Relaxed crystal structures

Zn3MoO5 (P63/mmc), relaxed in r2SCAN:
{"group": "P6_3/mmc", "cell": {"a": 6.383, "c": 6.611}, "sites": [["Zn", "6h", 0.8136, 0.6272, 0.25], ["Mo", "2c", "1/3", "2/3", 0.25], ["O", "4f", "1/3", "2/3", 0.5635], ["O", "6h", 0.1604, 0.3208, 0.25]]}

Zn3MoO5 (P3), relaxed in r2SCAN:
{"group": "P3", "cell": {"a": 5.796, "c": 10.433}, "sites": [["Mo", "3d", 0.1506, 0.8583, 0], ["O", "1a", 0, 0, 0.1363], ["O", "3d", 0.4894, 0.51, 0.107], ["O", "1b", "1/3", "2/3", 0.9008], ["O", "3d", 0.8265, 0.1553, 0.8871], ["Zn", "1c", "2/3", "1/3", 0.1966], ["Zn", "1b", "1/3", "2/3", 0.256], ["Zn", "1a", 0, 0, 0.3281], ["O", "1c", "2/3", "1/3", 0.3787], ["O", "3d", 0.1454, 0.7892, 0.3796], ["Zn", "3d", 0.4646, 0.0097, 0.4754], ["O", "3d", 0.3479, 0.0052, 0.6517], ["Zn", "1b", "1/3", "2/3", 0.7123], ["Zn", "1c", "2/3", "1/3", 0.7549], ["Zn", "1a", 0, 0, 0.6653]]}

Zn3MoO5 (C2/m), relaxed in r2SCAN:
{"group": "C2/m", "cell": {"a": 22.131, "b": 2.949, "c": 6.028, "beta": 100.3}, "sites": [["Mo", "4i", 0.292, 0.5, 0.124], ["O", "4i", 0.3037, 0, 0.8988], ["O", "4i", 0.3036, 0, 0.3419], ["O", "4i", 0.3911, 0.5, 0.1758], ["O", "4i", 0.4064, 0.5, 0.6889], ["Zn", "4i", 0.4003, 0, 0.9195], ["Zn", "4i", 0.3986, 0, 0.4509], ["Zn", "4i", 0.4996, 0.5, 0.2508], ["O", "2b", 0, 0.5, 0], ["O", "2d", 0, 0.5, 0.5]]}

Zn3MoO5 (P3), relaxed in r2SCAN:
{"group": "P3", "cell": {"a": 5.688, "c": 15.412}, "sites": [["Mo", "3d", 0.1459, 0.8564, 0], ["O", "1a", 0, 0, 0.0921], ["O", "3d", 0.4914, 0.5071, 0.0771], ["O", "1b", "1/3", "2/3", 0.9364], ["O", "3d", 0.8231, 0.1659, 0.9181], ["Zn", "1c", "2/3", "1/3", 0.1398], ["Zn", "1b", "1/3", "2/3", 0.1593], ["O", "1c", "2/3", "1/3", 0.2659], ["O", "1b", "1/3", "2/3", 0.2796], ["O", "1a", 0, 0, 0.2852], ["Zn", "3d", 0.3295, 0.0087, 0.3128], ["O", "3d", 0.3344, 0.0003, 0.4425], ["Zn", "1a", 0, 0, 0.4791], ["Zn", "1b", "1/3", "2/3", 0.4789], ["Zn", "1c", "2/3", "1/3", 0.4777], ["O", "1a", 0, 0, 0.6136], ["O", "1b", "1/3", "2/3", 0.6082], ["O", "1c", "2/3", "1/3", 0.6045], ["Zn", "3d", 0.3392, 0.0041, 0.6448], ["O", "3d", 0.4631, 0.0232, 0.768], ["Zn", "1b", "1/3", "2/3", 0.8117], ["Mo", "1c", "2/3", "1/3", 0.836]]}

Zn3MoO5 (P3), relaxed in r2SCAN:
{"group": "P3", "cell": {"a": 5.755, "c": 25.492}, "sites": [["Mo", "3d", 0.1463, 0.8536, 0], ["O", "1a", 0, 0, 0.0559], ["O", "3d", 0.4908, 0.5108, 0.0442], ["Zn", "1c", "2/3", "1/3", 0.0822], ["Zn", "1b", "1/3", "2/3", 0.105], ["Zn", "1a", 0, 0, 0.1344], ["O", "1c", "2/3", "1/3", 0.1569], ["O", "3d", 0.1408, 0.7841, 0.1557], ["Zn", "3d", 0.455, 0.0067, 0.1955], ["O", "3d", 0.3454, 0.0023, 0.2691], ["Zn", "1a", 0, 0, 0.2859], ["Zn", "1b", "1/3", "2/3", 0.2953], ["Zn", "1c", "2/3", "1/3", 0.2964], ["O", "1a", 0, 0, 0.3652], ["O", "1b", "1/3", "2/3", 0.372], ["O", "1c", "2/3", "1/3", 0.3726], ["Zn", "3d", 0.3257, 0.0002, 0.3923], ["O", "3d", 0.3288, 0.0017, 0.4699], ["Zn", "1a", 0, 0, 0.495], ["Zn", "1b", "1/3", "2/3", 0.489], ["Zn", "1c", "2/3", "1/3", 0.4913], ["O", "1a", 0, 0, 0.5742], ["O", "1b", "1/3", "2/3", 0.5658], ["O", "1c", "2/3", "1/3", 0.5691], ["Zn", "3d", 0.0053, 0.3419, 0.5911], ["O", "3d", 0.0225, 0.4635, 0.6651], ["Zn", "1c", "2/3", "1/3", 0.6905], ["Mo", "1b", "1/3", "2/3", 0.7056], ["O", "3d", 0.1655, 0.8252, 0.7572], ["O", "1c", "2/3", "1/3", 0.7662], ["Mo", "3d", 0.8559, 0.1471, 0.8048], ["O", "3d", 0.5104, 0.4883, 0.8499], ["O", "1a", 0, 0, 0.8598], ["Zn", "1b", "1/3", "2/3", 0.882], ["Zn", "1c", "2/3", "1/3", 0.9083], ["O", "3d", 0.8346, 0.1658, 0.9541], ["O", "1b", "1/3", "2/3", 0.9586]]}

Zn3MoO5 (P1), relaxed in r2SCAN:
{"group": "P1", "cell": {"a": 5.788, "b": 5.668, "c": 18.175, "alpha": 92.64, "beta": 85.35, "gamma": 119.17}, "sites": [["Mo", "1a", 0.146, 0.854, 0], ["Mo", "1a", 0.1534, 0.2972, 0.0001], ["Mo", "1a", 0.7134, 0.8609, 0.0003], ["O", "1a", 0.9862, 0.0068, 0.0799], ["O", "1a", 0.4795, 0.5139, 0.063], ["O", "1a", 0.4761, 0.9886, 0.0634], ["O", "1a", 0.0068, 0.5156, 0.0658], ["Zn", "1a", 0.6439, 0.341, 0.1176], ["Zn", "1a", 0.3041, 0.6767, 0.1408], ["Zn", "1a", 0.9926, 0.0277, 0.1884], ["O", "1a", 0.6056, 0.3382, 0.2251], ["O", "1a", 0.1594, 0.8427, 0.2206], ["O", "1a", 0.1604, 0.3887, 0.2201], ["O", "1a", 0.6224, 0.8451, 0.2129], ["Mo", "1a", 0.4393, 0.5561, 0.2912], ["Mo", "1a", 0.439, 0.9745, 0.2912], ["Zn", "1a", 0.9247, 0.5069, 0.2851], ["O", "1a", 0.7382, 0.1736, 0.354], ["O", "1a", 0.7381, 0.6743, 0.3541], ["O", "1a", 0.2811, 0.1957, 0.3547], ["O", "1a", 0.2334, 0.6723, 0.3585], ["Zn", "1a", 0.9297, 0.0266, 0.4043], ["Zn", "1a", 0.5827, 0.3559, 0.4219], ["O", "1a", 0.9105, 0.0403, 0.512], ["O", "1a", 0.5738, 0.3747, 0.5242], ["O", "1a", 0.2417, 0.712, 0.5304], ["Zn", "1a", 0.2239, 0.036, 0.5527], ["Zn", "1a", 0.916, 0.3841, 0.5488], ["Zn", "1a", 0.5666, 0.7244, 0.5506], ["O", "1a", 0.2061, 0.0548, 0.6632], ["O", "1a", 0.8733, 0.3773, 0.6588], ["O", "1a", 0.5475, 0.7211, 0.6607], ["Zn", "1a", 0.864, 0.0486, 0.6931], ["Zn", "1a", 0.1989, 0.7078, 0.6872], ["Zn", "1a", 0.5418, 0.3847, 0.6889], ["O", "1a", 0.8379, 0.0457, 0.8025], ["O", "1a", 0.1683, 0.7075, 0.7989], ["O", "1a", 0.5169, 0.3887, 0.7988], ["Zn", "1a", 0.1765, 0.0551, 0.8209], ["Zn", "1a", 0.4924, 0.7153, 0.8303], ["Zn", "1a", 0.8278, 0.3881, 0.8405], ["O", "1a", 0.8558, 0.1844, 0.9401], ["O", "1a", 0.8533, 0.6748, 0.9345], ["O", "1a", 0.326, 0.1504, 0.9308], ["O", "1a", 0.3611, 0.6727, 0.9428]]}

Zn8Mo3O14 (P3), no spin, relaxed in r2SCAN:
{"group": "P3", "cell": {"a": 5.681, "c": 10.536}, "sites": [["Mo", "3d", 0.1496, 0.8592, 0], ["O", "1a", 0, 0, 0.136], ["O", "3d", 0.4895, 0.508, 0.1139], ["Zn", "1c", "2/3", "1/3", 0.2022], ["Zn", "1b", "1/3", "2/3", 0.2343], ["O", "1c", "2/3", "1/3", 0.3862], ["O", "1b", "1/3", "2/3", 0.4095], ["O", "1a", 0, 0, 0.4496], ["Zn", "3d", 0.3471, 0.013, 0.4654], ["O", "3d", 0.3522, 0.0064, 0.653], ["Zn", "1a", 0, 0, 0.6629], ["Zn", "1b", "1/3", "2/3", 0.7095], ["Zn", "1c", "2/3", "1/3", 0.7422], ["O", "3d", 0.8239, 0.1601, 0.8902], ["O", "1b", "1/3", "2/3", 0.9019]]}

Zn3MoO5 (P3), relaxed in r2SCAN:
{"group": "P3", "cell": {"a": 5.679, "c": 30.733}, "sites": [["Mo", "3d", 0.1471, 0.853, 0], ["O", "1a", 0, 0, 0.0459], ["O", "3d", 0.492, 0.5083, 0.0395], ["Zn", "1c", "2/3", "1/3", 0.0706], ["Zn", "1b", "1/3", "2/3", 0.0806], ["O", "1c", "2/3", "1/3", 0.1338], ["O", "1b", "1/3", "2/3", 0.1409], ["O", "1a", 0, 0, 0.1456], ["Zn", "3d", 0.3327, 0.0099, 0.1579], ["O", "3d", 0.3399, 0.0025, 0.2229], ["Zn", "1a", 0, 0, 0.239], ["Zn", "1b", "1/3", "2/3", 0.2411], ["Zn", "1c", "2/3", "1/3", 0.2428], ["O", "1a", 0, 0, 0.3049], ["O", "1b", "1/3", "2/3", 0.3062], ["O", "1c", "2/3", "1/3", 0.3074], ["Zn", "3d", 0.3304, -0.0015, 0.3243], ["O", "3d", 0.3326, -0.0008, 0.3895], ["Zn", "1a", 0, 0, 0.4076], ["Zn", "1b", "1/3", "2/3", 0.4079], ["Zn", "1c", "2/3", "1/3", 0.4072], ["O", "1a", 0, 0, 0.4726], ["O", "1b", "1/3", "2/3", 0.4733], ["O", "1c", "2/3", "1/3", 0.4725], ["Zn", "3d", 0.3332, 0.0015, 0.4908], ["O", "3d", 0.3319, 0.0024, 0.5561], ["Zn", "1a", 0, 0, 0.5755], ["Zn", "1b", "1/3", "2/3", 0.5722], ["Zn", "1c", "2/3", "1/3", 0.5744], ["O", "1a", 0, 0, 0.6421], ["O", "1b", "1/3", "2/3", 0.6365], ["O", "1c", "2/3", "1/3", 0.6397], ["Zn", "3d", 0.0055, 0.3398, 0.6571], ["O", "3d", 0.024, 0.4429, 0.7202], ["Zn", "1c", "2/3", "1/3", 0.7411], ["Mo", "1b", "1/3", "2/3", 0.7529], ["O", "3d", 0.1679, 0.8247, 0.7975], ["O", "1c", "2/3", "1/3", 0.8029], ["Mo", "3d", 0.8547, 0.1506, 0.8369], ["O", "3d", 0.5144, 0.4851, 0.8736], ["O", "1a", 0, 0, 0.8824], ["Mo", "1c", "2/3", "1/3", 0.9208], ["O", "3d", 0.8283, 0.1719, 0.9615], ["O", "1b", "1/3", "2/3", 0.9697]]}

Zn3MoO5 (P1), relaxed in r2SCAN:
{"group": "P1", "cell": {"a": 5.714, "b": 5.723, "c": 25.545, "alpha": 88.54, "beta": 89.61, "gamma": 60.11}, "sites": [["Zn", "1a", 0, 0, 0], ["Zn", "1a", 0.0003, 0.664, 0.1098], ["Zn", "1a", 0.2936, 0.0778, 0.322], ["Zn", "1a", 0.3005, 0.056, 0.495], ["Zn", "1a", 0.3156, 0.3715, 0.8001], ["Zn", "1a", 0.3196, 0.0464, 0.7027], ["Zn", "1a", 0.3247, 0.3411, 0.0009], ["Zn", "1a", 0.3266, 0.0181, 0.8998], ["Zn", "1a", 0.3304, 0.9979, 0.1012], ["Zn", "1a", 0.4478, 0.266, 0.6004], ["Zn", "1a", 0.5077, 0.7233, 0.6035], ["Zn", "1a", 0.6513, 0.377, 0.703], ["Zn", "1a", 0.6594, 0.3515, 0.9007], ["Zn", "1a", 0.662, 0.6979, 0.7999], ["Zn", "1a", 0.6628, 0.6742, 0.0013], ["Zn", "1a", 0.6695, 0.3198, 0.0952], ["Zn", "1a", 0.9582, 0.7453, 0.2976], ["Zn", "1a", 0.9698, 0.1817, 0.602], ["Zn", "1a", 0.9862, 0.7115, 0.6926], ["Zn", "1a", 0.9889, 0.0249, 0.7999], ["Zn", "1a", 0.9921, 0.6846, 0.9005], ["Mo", "1a", 0.3399, 0.5422, 0.4157], ["Mo", "1a", 0.4731, 0.2821, 0.2199], ["Mo", "1a", 0.4788, 0.7149, 0.22], ["Mo", "1a", 0.7753, 0.1077, 0.4159], ["Mo", "1a", 0.7753, 0.5423, 0.4154], ["Mo", "1a", 0.9133, 0.274, 0.22], ["Mo", "1a", 0.9666, 0.7225, 0.5254], ["O", "1a", 0.0065, 0.9868, 0.0769], ["O", "1a", 0.1172, 0.8804, 0.4628], ["O", "1a", 0.1192, 0.42, 0.4626], ["O", "1a", 0.1355, 0.3935, 0.2661], ["O", "1a", 0.1356, 0.9277, 0.2654], ["O", "1a", 0.2813, 0.6134, 0.5658], ["O", "1a", 0.2887, 0.09, 0.1791], ["O", "1a", 0.2895, 0.6009, 0.1732], ["O", "1a", 0.3056, 0.0666, 0.5689], ["O", "1a", 0.3221, 0.0344, 0.7784], ["O", "1a", 0.3238, 0.3564, 0.877], ["O", "1a", 0.3257, 0.335, 0.0781], ["O", "1a", 0.3301, 0.0086, 0.977], ["O", "1a", 0.3302, 0.3693, 0.6734], ["O", "1a", 0.4594, 0.2355, 0.3708], ["O", "1a", 0.4601, 0.7408, 0.3707], ["O", "1a", 0.6015, 0.9308, 0.2656], ["O", "1a", 0.6241, 0.4149, 0.2756], ["O", "1a", 0.6318, 0.3913, 0.4709], ["O", "1a", 0.6387, 0.7142, 0.6743], ["O", "1a", 0.655, 0.3673, 0.7785], ["O", "1a", 0.6594, 0.6873, 0.8768], ["O", "1a", 0.6606, 0.8748, 0.463], ["O", "1a", 0.6623, 0.3411, 0.9782], ["O", "1a", 0.6632, 0.6639, 0.0785], ["O", "1a", 0.7719, 0.1163, 0.171], ["O", "1a", 0.7822, 0.0498, 0.5629], ["O", "1a", 0.8008, 0.5948, 0.1768], ["O", "1a", 0.8329, 0.536, 0.5624], ["O", "1a", 0.9619, 0.7369, 0.375], ["O", "1a", 0.9653, 0.2357, 0.3706], ["O", "1a", 0.9848, 0.0604, 0.675], ["O", "1a", 0.9885, 0.7013, 0.7716], ["O", "1a", 0.9909, 0.0203, 0.877], ["O", "1a", 0.9941, 0.6742, 0.9771]]}

Zn3MoO5 (Cmc21), relaxed in r2SCAN:
{"group": "Cmc2_1", "cell": {"a": 14.373, "b": 16.203, "c": 5.272}, "sites": [["Mo", "4a", 0, 0.2928, 0.25], ["Mo", "8b", 0.0893, 0.1648, 0.3457], ["Zn", "4a", 0, 0.6358, 0.2421], ["Zn", "8b", 0.2447, 0.5746, 0.3169], ["Zn", "8b", 0.1135, 0.9403, 0.3236], ["Zn", "8b", 0.1898, 0.7547, 0.3184], ["Zn", "8b", 0.124, 0.4356, 0.247], ["O", "4a", 0, 0.114, 0.5828], ["O", "8b", 0.0949, 0.2717, 0.5178], ["O", "4a", 0, 0.8121, 0.5435], ["O", "4a", 0, 0.4145, 0.4108], ["O", "8b", 0.1881, 0.1321, 0.6168], ["O", "8b", 0.0976, 0.6576, 0.5015], ["O", "8b", 0.2064, 0.8054, 0.6525], ["O", "8b", 0.1132, 0.9483, 0.6854], ["O", "8b", 0.1876, 0.4817, 0.5338]]}

Zn3MoO5 (P1), relaxed in r2SCAN:
{"group": "P1", "cell": {"a": 5.724, "b": 5.692, "c": 23.357, "alpha": 92.79, "beta": 93.01, "gamma": 120.14}, "sites": [["Mo", "1a", 0.146, 0.854, 0], ["Mo", "1a", 0.1465, 0.2898, 0], ["Mo", "1a", 0.7113, 0.854, 0], ["O", "1a", 0.0266, 0.0238, 0.0612], ["O", "1a", 0.5132, 0.5293, 0.0511], ["O", "1a", 0.5135, 1.0025, 0.0508], ["O", "1a", 0.0411, 0.5291, 0.0512], ["Zn", "1a", 0.7073, 0.3715, 0.0928], ["Zn", "1a", 0.3792, 0.7102, 0.1063], ["O", "1a", 0.7429, 0.4073, 0.1757], ["O", "1a", 0.4136, 0.7451, 0.1854], ["O", "1a", 0.0827, 0.0809, 0.19], ["Zn", "1a", 0.4198, 0.0973, 0.2085], ["Zn", "1a", 0.0798, 0.4098, 0.2086], ["Zn", "1a", 0.7677, 0.7572, 0.2082], ["O", "1a", 0.4634, 0.1237, 0.2936], ["O", "1a", 0.1236, 0.4615, 0.2937], ["O", "1a", 0.7858, 0.7834, 0.2932], ["Zn", "1a", 0.1339, 0.131, 0.3156], ["Zn", "1a", 0.4709, 0.8006, 0.3199], ["Zn", "1a", 0.8026, 0.4673, 0.3196], ["O", "1a", 0.1687, 0.1654, 0.4013], ["O", "1a", 0.5086, 0.8363, 0.4057], ["O", "1a", 0.838, 0.502, 0.4041], ["Zn", "1a", 0.5112, 0.1841, 0.4286], ["Zn", "1a", 0.1759, 0.5043, 0.428], ["Zn", "1a", 0.8572, 0.8471, 0.4299], ["O", "1a", 0.5438, 0.2127, 0.5134], ["O", "1a", 0.2166, 0.5483, 0.5128], ["O", "1a", 0.8855, 0.8779, 0.516], ["Zn", "1a", 0.2266, 0.2307, 0.5455], ["Zn", "1a", 0.8977, 0.5558, 0.5449], ["Zn", "1a", 0.5564, 0.8869, 0.5241], ["O", "1a", 0.299, 0.2981, 0.6255], ["O", "1a", 0.9259, 0.4949, 0.623], ["Zn", "1a", 0.6118, 0.3337, 0.6589], ["Zn", "1a", 0.1971, 0.5044, 0.6752], ["O", "1a", 0.0616, 0.7221, 0.7359], ["O", "1a", 0.0551, 0.227, 0.735], ["O", "1a", 0.5572, 0.7214, 0.7322], ["O", "1a", 0.5613, 0.2272, 0.7391], ["Mo", "1a", 0.7622, 0.0539, 0.7838], ["Mo", "1a", 0.2004, 0.0563, 0.7838], ["Mo", "1a", 0.7656, 0.62, 0.7847], ["O", "1a", 0.4444, 0.4209, 0.8351], ["O", "1a", 0.9082, 0.4202, 0.8355], ["O", "1a", 0.4433, 0.955, 0.8347], ["O", "1a", 0.9362, 0.9386, 0.8453], ["Zn", "1a", 0.2788, 0.6114, 0.8696], ["Zn", "1a", 0.624, 0.2889, 0.8963], ["O", "1a", 0.8131, 0.1472, 0.9505], ["O", "1a", 0.8121, 0.6422, 0.9505], ["O", "1a", 0.3157, 0.147, 0.9504], ["O", "1a", 0.3164, 0.6485, 0.9552]]}

Zn3MoO5 (P1), relaxed in r2SCAN:
{"group": "P1", "cell": {"a": 5.662, "b": 5.672, "c": 30.679, "alpha": 88.99, "beta": 89.83, "gamma": 60.14}, "sites": [["Zn", "1a", 0, 0, 0], ["Zn", "1a", 0.0001, 0.6483, 0.0778], ["Zn", "1a", 0.0069, 0.9821, 0.1617], ["Zn", "1a", 0.0091, 0.6399, 0.246], ["Zn", "1a", 0.0156, 0.2948, 0.3304], ["Zn", "1a", 0.0198, 0.952, 0.4155], ["Zn", "1a", 0.0244, 0.2777, 0.4993], ["Zn", "1a", 0.0298, 0.9281, 0.5787], ["Zn", "1a", 0.3329, 0.3346, 0.9903], ["Zn", "1a", 0.3404, 0.3152, 0.1631], ["Zn", "1a", 0.3449, 0.9704, 0.246], ["Zn", "1a", 0.3482, 0.629, 0.3306], ["Zn", "1a", 0.3508, 0.9876, 0.0778], ["Zn", "1a", 0.3531, 0.2849, 0.4142], ["Zn", "1a", 0.3601, 0.6033, 0.4985], ["Zn", "1a", 0.3611, 0.2713, 0.5903], ["Zn", "1a", 0.6607, 0.3385, 0.0778], ["Zn", "1a", 0.6736, 0.6488, 0.1607], ["Zn", "1a", 0.6785, 0.3064, 0.246], ["Zn", "1a", 0.6823, 0.9624, 0.3304], ["Zn", "1a", 0.6847, 0.9457, 0.4993], ["Zn", "1a", 0.6872, 0.6187, 0.4148], ["Zn", "1a", 0.6917, 0.6041, 0.5828], ["Zn", "1a", 0.993, 0.019, 0.8146], ["Mo", "1a", 0.2811, 0.8852, 0.6827], ["Mo", "1a", 0.324, 0.3591, 0.7559], ["Mo", "1a", 0.3269, 0.3512, 0.8391], ["Mo", "1a", 0.3704, 0.822, 0.919], ["Mo", "1a", 0.8096, 0.3832, 0.9189], ["Mo", "1a", 0.8099, 0.8222, 0.9189], ["Mo", "1a", 0.8388, 0.8914, 0.6827], ["Mo", "1a", 0.8437, 0.3272, 0.6825], ["O", "1a", 0.0008, 0.5112, 0.8799], ["O", "1a", 0.0025, 0.9939, 0.0599], ["O", "1a", 0.0093, 0.9748, 0.2261], ["O", "1a", 0.0119, 0.6483, 0.1421], ["O", "1a", 0.0136, 0.6313, 0.3106], ["O", "1a", 0.018, 0.287, 0.3949], ["O", "1a", 0.0229, 0.944, 0.4801], ["O", "1a", 0.0246, 0.2708, 0.5637], ["O", "1a", 0.1378, 0.7276, 0.6414], ["O", "1a", 0.1562, 0.6882, 0.9577], ["O", "1a", 0.1568, 0.1631, 0.9575], ["O", "1a", 0.1641, 0.2031, 0.6455], ["O", "1a", 0.1721, 0.2046, 0.7981], ["O", "1a", 0.1746, 0.6588, 0.7982], ["O", "1a", 0.3356, 0.3278, 0.0526], ["O", "1a", 0.3374, 0.9891, 0.1421], ["O", "1a", 0.3427, 0.308, 0.227], ["O", "1a", 0.3478, 0.964, 0.3106], ["O", "1a", 0.3514, 0.622, 0.3951], ["O", "1a", 0.3552, 0.2771, 0.4784], ["O", "1a", 0.367, 0.5926, 0.5626], ["O", "1a", 0.4876, 0.0353, 0.719], ["O", "1a", 0.4875, 0.5273, 0.7181], ["O", "1a", 0.4924, 0.0189, 0.8798], ["O", "1a", 0.4919, 0.5108, 0.8799], ["O", "1a", 0.6293, 0.2045, 0.7982], ["O", "1a", 0.6545, 0.7005, 0.6486], ["O", "1a", 0.6596, 0.2076, 0.6428], ["O", "1a", 0.6652, 0.6704, 0.9651], ["O", "1a", 0.6693, 0.6604, 0.0618], ["O", "1a", 0.671, 0.3148, 0.142], ["O", "1a", 0.6761, 0.6416, 0.2254], ["O", "1a", 0.6805, 0.2986, 0.3105], ["O", "1a", 0.6815, 0.1631, 0.9576], ["O", "1a", 0.6854, 0.9416, 0.5637], ["O", "1a", 0.6864, 0.9541, 0.3949], ["O", "1a", 0.6906, 0.6117, 0.4791], ["O", "1a", 0.9898, 0.0289, 0.7289], ["O", "1a", 0.9952, 0.0134, 0.8841], ["O", "1a", 0.9951, 0.5312, 0.7184]]}

Zn24ScMo7O40 (P3), no spin, relaxed in r2SCAN:
{"group": "P3", "cell": {"a": 5.676, "c": 30.822}, "sites": [["Mo", "3d", 0.1465, 0.8535, 0], ["O", "1a", 0, 0, 0.046], ["O", "3d", 0.4921, 0.5082, 0.0392], ["Zn", "1c", "2/3", "1/3", 0.0704], ["Zn", "1b", "1/3", "2/3", 0.0802], ["O", "1c", "2/3", "1/3", 0.1333], ["O", "1b", "1/3", "2/3", 0.1403], ["O", "1a", 0, 0, 0.1447], ["Zn", "3d", 0.3323, 0.0098, 0.1575], ["O", "3d", 0.3397, 0.0025, 0.2221], ["Zn", "1a", 0, 0, 0.2385], ["Zn", "1b", "1/3", "2/3", 0.2405], ["Zn", "1c", "2/3", "1/3", 0.2422], ["O", "1a", 0, 0, 0.3041], ["O", "1b", "1/3", "2/3", 0.3053], ["O", "1c", "2/3", "1/3", 0.3065], ["Zn", "3d", 0.3306, -0.0015, 0.3236], ["O", "3d", 0.3327, -0.0008, 0.3884], ["Zn", "1a", 0, 0, 0.4067], ["Zn", "1b", "1/3", "2/3", 0.4071], ["Zn", "1c", "2/3", "1/3", 0.4064], ["O", "1a", 0, 0, 0.4714], ["O", "1b", "1/3", "2/3", 0.4721], ["O", "1c", "2/3", "1/3", 0.4714], ["Zn", "3d", 0.333, 0.0015, 0.4899], ["O", "3d", 0.3316, 0.0024, 0.5548], ["Zn", "1a", 0, 0, 0.5745], ["Zn", "1b", "1/3", "2/3", 0.571], ["Zn", "1c", "2/3", "1/3", 0.5733], ["O", "1a", 0, 0, 0.641], ["O", "1b", "1/3", "2/3", 0.635], ["O", "1c", "2/3", "1/3", 0.6382], ["Zn", "3d", 0.0058, 0.3406, 0.6559], ["O", "3d", 0.0257, 0.4529, 0.7183], ["Zn", "1c", "2/3", "1/3", 0.739], ["Mo", "1b", "1/3", "2/3", 0.752], ["O", "3d", 0.1675, 0.8244, 0.7939], ["O", "1c", "2/3", "1/3", 0.8004], ["Mo", "3d", 0.8537, 0.1505, 0.8343], ["O", "3d", 0.5126, 0.4867, 0.8703], ["O", "1a", 0, 0, 0.8797], ["Sc", "1c", "2/3", "1/3", 0.9171], ["O", "3d", 0.8311, 0.169, 0.9621], ["O", "1b", "1/3", "2/3", 0.9698]]}

Zn3MoO5 (Pca21), relaxed in r2SCAN:
{"group": "Pca2_1", "cell": {"a": 5.344, "b": 28.447, "c": 5.265}, "sites": [["Zn", "4a", 0.0361, 0.0299, 0], ["Zn", "4a", 0.0456, 0.763, 0.2036], ["Zn", "4a", 0.0671, 0.2958, 0.1922], ["Zn", "4a", 0.0737, 0.6453, 0.1913], ["Zn", "4a", 0.0763, 0.4126, 0.1922], ["Zn", "4a", 0.0774, 0.529, 0.1923], ["Mo", "4a", 0.0152, 0.9032, 0.9656], ["Mo", "4a", 0.0172, 0.171, 0.2366], ["O", "4a", 0.0763, 0.5292, 0.8181], ["O", "4a", 0.0775, 0.4129, 0.8181], ["O", "4a", 0.0803, 0.6455, 0.8174], ["O", "4a", 0.0869, 0.2973, 0.8186], ["O", "4a", 0.1023, 0.7611, 0.8226], ["O", "4a", 0.1116, 0.0295, 0.3792], ["O", "4a", 0.1721, 0.1922, 0.9048], ["O", "4a", 0.1751, 0.925, 0.2956], ["O", "4a", 0.1916, 0.8424, 0.0513], ["O", "4a", 0.1923, 0.1104, 0.1506]]}
